Relaxed structures from a DFT study of O2 on Se's site in free-standing monolayer 1T-HfSe2

They can include metastable forms and reference structures, such as a clean host or a free molecule. Learned potentials proposed many of the starting structures, and made any amorphous part.

A slab (Hf36O2Se71), relaxed in rev-vdW-DF2:
109
Lattice="22.4991 0 0 -11.2495 19.4848 0 0 0 19" pbc="T T F"
Se 1.957 1.014 7.581
Se 0.044 4.384 7.596
Se 20.53 0.988 7.662
Se 5.67 1.08 7.729
Se 3.768 4.311 7.688
Se 14.918 4.355 7.719
Se -1.894 7.567 7.74
Se 1.888 7.58 7.737
Se 13.085 7.604 7.741
Se 16.887 7.576 7.73
Se -3.73 10.823 7.749
Se 15.001 10.844 7.736
Se 13.119 14.092 7.747
Se -7.483 17.286 7.724
Se 11.248 17.356 7.731
Se 9.396 1.092 7.787
Se 13.172 1.081 7.823
Se 7.524 4.328 7.773
Se 18.805 4.256 7.808
Se 11.212 4.35 7.765
Se 5.63 7.567 7.761
Se 9.362 7.579 7.774
Se 0.008 10.811 7.766
Se 3.749 10.814 7.775
Se 7.493 10.827 7.767
Se 11.23 10.851 7.755
Se -5.612 14.069 7.751
Se -1.858 14.06 7.769
Se 1.88 14.057 7.78
Se 5.628 14.058 7.772
Se 9.371 14.113 7.771
Se -3.728 17.31 7.758
Se 0.024 17.305 7.78
Se 3.753 17.291 7.783
Se 16.911 1.08 7.883
Se 7.502 17.465 7.889
Hf 0.016 0.141 9.238
Hf 1.772 3.166 9.185
Hf 16.812 3.379 9.182
Hf -7.492 19.475 9.246
Hf -1.697 3.065 9.342
Hf 5.577 3.239 9.297
Hf 13.018 3.324 9.277
Hf 0.008 6.441 9.262
Hf -3.729 6.482 9.338
Hf 3.736 6.46 9.293
Hf 14.98 6.578 9.301
Hf -1.861 9.719 9.337
Hf 1.878 9.721 9.348
Hf 5.611 9.738 9.345
Hf -5.615 9.759 9.295
Hf 9.357 9.776 9.337
Hf 13.111 9.794 9.3
Hf -7.503 13.016 9.322
Hf -3.743 12.988 9.333
Hf 7.51 13.012 9.341
Hf 11.24 13.047 9.33
Hf -5.628 16.235 9.329
Hf -1.866 16.225 9.34
Hf 5.7 16.25 9.33
Hf 9.359 16.332 9.327
Hf 13.098 16.276 9.312
Hf -3.74 19.465 9.328
Hf 0.019 19.458 9.343
Hf 9.319 3.235 9.389
Hf 7.482 6.497 9.357
Hf 11.221 6.557 9.368
Hf 0.008 12.963 9.355
Hf 3.767 12.989 9.362
Hf 1.89 16.186 9.384
Hf 3.773 19.384 9.359
Hf 18.779 0.318 9.711
O 0.1 2.132 9.896
O 19.663 1.961 10.466
Se 3.675 2.16 10.822
Se -1.84 5.312 10.849
Se 1.849 5.295 10.825
Se -9.39 18.477 10.839
Se 7.475 2.153 10.917
Se 11.294 2.172 10.92
Se 5.596 5.385 10.895
Se 9.365 5.421 10.931
Se 13.126 5.426 10.888
Se 16.831 5.481 10.858
Se -3.758 8.645 10.896
Se 0.001 8.6 10.883
Se 3.749 8.609 10.903
Se 7.5 8.662 10.918
Se 11.259 8.691 10.915
Se 14.993 8.692 10.882
Se -5.629 11.901 10.89
Se -1.879 11.884 10.913
Se 1.877 11.878 10.924
Se 5.64 11.896 10.921
Se 9.385 11.92 10.914
Se 13.127 11.924 10.894
Se -3.749 15.147 10.906
Se -0.007 15.132 10.931
Se 3.764 15.127 10.929
Se -7.507 15.172 10.893
Se 7.536 15.16 10.926
Se 11.265 15.183 10.905
Se -5.639 18.41 10.878
Se -1.869 18.394 10.916
Se 1.859 18.371 10.941
Se 9.51 18.463 10.939
Se 5.588 18.307 10.984
Se 14.909 2.052 11.098
Se 17.323 2.108 11.419

A slab (Hf36O2Se71, charge -1, net moment 1 μB), relaxed in rev-vdW-DF2:
109
Lattice="22.4991 0 0 -11.2495 19.4848 0 0 0 19" pbc="T T F"
Se 11.25 10.823 7.717
Se 9.355 14.085 7.739
Se 13.145 14.085 7.739
Se 11.25 17.324 7.721
Se 11.25 4.276 7.847
Se 5.628 7.582 7.818
Se 9.375 7.551 7.765
Se 13.125 7.551 7.767
Se 16.871 7.582 7.821
Se 7.474 10.839 7.765
Se 15.026 10.839 7.768
Se -5.573 14.088 7.842
Se 5.573 14.089 7.841
Se -7.463 17.356 7.826
Se 7.463 17.357 7.826
Se 5.641 1.102 7.922
Se 9.373 1.054 7.923
Se 13.126 1.054 7.924
Se 16.858 1.103 7.924
Se 1.933 1.181 7.855
Se 20.565 1.181 7.855
Se 7.463 4.281 7.871
Se 15.036 4.281 7.875
Se 0 4.41 7.856
Se -3.673 10.804 7.903
Se 3.673 10.805 7.901
Se -1.841 14.067 7.938
Se 1.841 14.068 7.937
Se -3.722 17.334 7.916
Se 0 17.315 7.944
Se 3.722 17.335 7.917
Se 3.627 4.272 8.011
Se 18.871 4.272 8.014
Se -0.001 10.79 8.002
Se -1.751 7.502 8.08
Se 1.75 7.503 8.078
Hf -0.001 0.097 9.319
Hf 11.25 6.487 9.346
Hf 9.372 9.744 9.297
Hf 13.128 9.744 9.299
Hf -7.492 12.996 9.341
Hf 7.493 12.996 9.339
Hf 11.25 13.004 9.281
Hf -9.391 16.265 9.304
Hf 9.391 16.265 9.304
Hf 3.69 0.047 9.429
Hf 18.808 0.046 9.43
Hf 3.746 6.482 9.421
Hf 7.49 6.488 9.374
Hf 15.009 6.488 9.377
Hf 18.752 6.482 9.425
Hf -5.611 9.733 9.385
Hf 5.611 9.733 9.381
Hf -5.638 16.253 9.439
Hf 5.638 16.253 9.439
Hf 7.468 0.013 9.521
Hf 11.249 0 9.52
Hf 15.029 0.012 9.523
Hf 9.356 3.244 9.454
Hf 13.142 3.244 9.456
Hf 5.551 3.27 9.509
Hf 16.947 3.27 9.513
Hf -3.742 12.97 9.462
Hf 3.742 12.97 9.46
Hf -1.881 16.231 9.52
Hf 1.88 16.231 9.52
Hf -1.858 9.658 9.587
Hf 1.858 9.659 9.586
Hf 0 12.948 9.557
Hf -1.592 3.262 9.774
Hf 1.592 3.262 9.773
Hf 0 6.181 9.927
O 0 1.892 10.198
O 0 4.22 10.677
Se 7.543 8.678 10.923
Se 11.249 8.683 10.889
Se 14.955 8.679 10.926
Se 9.399 11.908 10.88
Se 13.1 11.909 10.881
Se 11.25 15.146 10.882
Se -7.554 15.151 10.933
Se 7.554 15.15 10.932
Se -9.437 18.387 10.938
Se 9.438 18.387 10.939
Se 11.249 2.192 11.048
Se 5.726 5.434 11.024
Se 9.398 5.444 10.966
Se 13.1 5.445 10.968
Se 16.773 5.434 11.028
Se -5.679 11.916 10.971
Se 5.679 11.915 10.969
Se -3.786 15.147 11.043
Se 3.787 15.146 11.042
Se -5.666 18.39 11.034
Se 5.667 18.39 11.035
Se 3.695 2.131 11.099
Se 18.805 2.13 11.101
Se 7.501 2.182 11.065
Se 14.998 2.181 11.067
Se -3.85 8.701 11.053
Se 3.851 8.701 11.05
Se -1.908 11.917 11.102
Se 1.909 11.916 11.101
Se 0 15.16 11.097
Se -1.882 18.403 11.087
Se 1.881 18.403 11.087
Se 0.001 8.643 11.209
Se -2.261 5.547 11.283
Se 2.262 5.546 11.28

A slab (Hf36O2Se71, charge -2), relaxed in rev-vdW-DF2:
109
Lattice="22.4991 0 0 -11.2495 19.4848 0 0 0 19" pbc="T T F"
Se 14.994 4.308 7.744
Se 18.747 4.332 7.709
Se 13.121 7.579 7.729
Se 16.89 7.593 7.747
Se 1.95 1.038 7.847
Se 16.881 1.033 7.82
Se 20.678 0.98 7.836
Se 0.116 4.335 7.838
Se 7.506 4.323 7.835
Se 11.246 4.297 7.782
Se -1.829 7.596 7.824
Se 9.352 7.585 7.772
Se 7.456 10.848 7.839
Se 11.231 10.838 7.772
Se 15.026 10.843 7.785
Se 13.133 14.067 7.835
Se 9.318 1.024 7.927
Se 13.105 1.03 7.854
Se 1.901 7.582 7.915
Se 5.568 7.563 7.869
Se 0.021 10.844 7.922
Se 3.724 10.835 7.915
Se -3.714 10.866 7.86
Se -5.603 14.148 7.93
Se 1.864 14.076 7.947
Se 5.601 14.086 7.913
Se 9.357 14.125 7.867
Se 3.743 17.289 7.916
Se 7.509 17.294 7.911
Se 3.645 4.249 8.013
Se -1.869 14.104 7.959
Se -3.783 17.337 8.029
Se -0.026 17.295 7.956
Se 11.267 17.449 8.01
Se 5.504 1.011 8.095
Se -7.498 17.458 8.096
Hf -1.795 3.202 9.292
Hf 16.902 3.248 9.297
Hf -3.735 6.468 9.3
Hf 11.248 6.492 9.309
Hf 15.01 6.489 9.291
Hf 9.368 9.745 9.346
Hf 13.125 9.745 9.311
Hf 15.018 0.002 9.441
Hf 18.818 0.03 9.412
Hf 5.607 3.246 9.44
Hf 9.356 3.239 9.404
Hf 13.122 3.237 9.352
Hf 0.012 6.422 9.416
Hf 7.489 6.487 9.383
Hf -5.619 9.748 9.357
Hf -1.87 9.724 9.447
Hf 5.613 9.728 9.445
Hf -7.503 13.009 9.408
Hf 7.506 13.007 9.443
Hf 11.248 13.003 9.383
Hf 13.114 16.25 9.438
Hf 11.226 0.003 9.483
Hf 3.737 6.421 9.502
Hf 1.87 9.71 9.514
Hf -3.765 13.008 9.488
Hf -0.009 12.988 9.529
Hf 3.75 12.99 9.508
Hf 1.871 16.245 9.525
Hf 5.651 16.257 9.509
Hf 9.43 16.29 9.499
Hf 7.416 0.026 9.613
Hf -5.69 16.295 9.614
Hf -1.912 16.258 9.577
Hf 0.15 0.241 9.756
Hf 1.743 2.999 9.756
Hf 3.473 0.16 9.925
O -0.242 2.302 10.174
O 1.773 1.143 10.662
Se 15.03 2.212 10.933
Se 18.774 2.226 10.921
Se -1.917 5.358 10.923
Se 9.411 5.443 10.936
Se 13.138 5.432 10.889
Se 16.869 5.413 10.878
Se -3.777 8.607 10.938
Se 11.266 8.649 10.895
Se 14.987 8.635 10.891
Se 13.114 11.859 10.938
Se 11.288 2.208 10.987
Se 5.688 5.493 11.03
Se -0.027 8.623 11.029
Se 7.536 8.667 10.962
Se -5.645 11.852 10.992
Se 5.649 11.893 11.035
Se 9.385 11.871 10.962
Se 11.21 15.059 11.027
Se 5.641 18.442 11.023
Se 7.585 2.232 11.073
Se 1.813 5.378 11.089
Se 3.765 8.652 11.056
Se -1.894 11.874 11.056
Se 1.878 11.898 11.083
Se -7.518 15.048 11.074
Se -3.756 15.121 11.126
Se 0.01 15.15 11.108
Se 7.513 15.146 11.053
Se 3.76 15.156 11.08
Se -1.848 18.424 11.124
Se 1.894 18.435 11.051
Se 9.372 18.471 11.085
Se -5.645 18.414 11.229
Se 4.05 2.43 11.291
Se -9.457 18.011 11.288
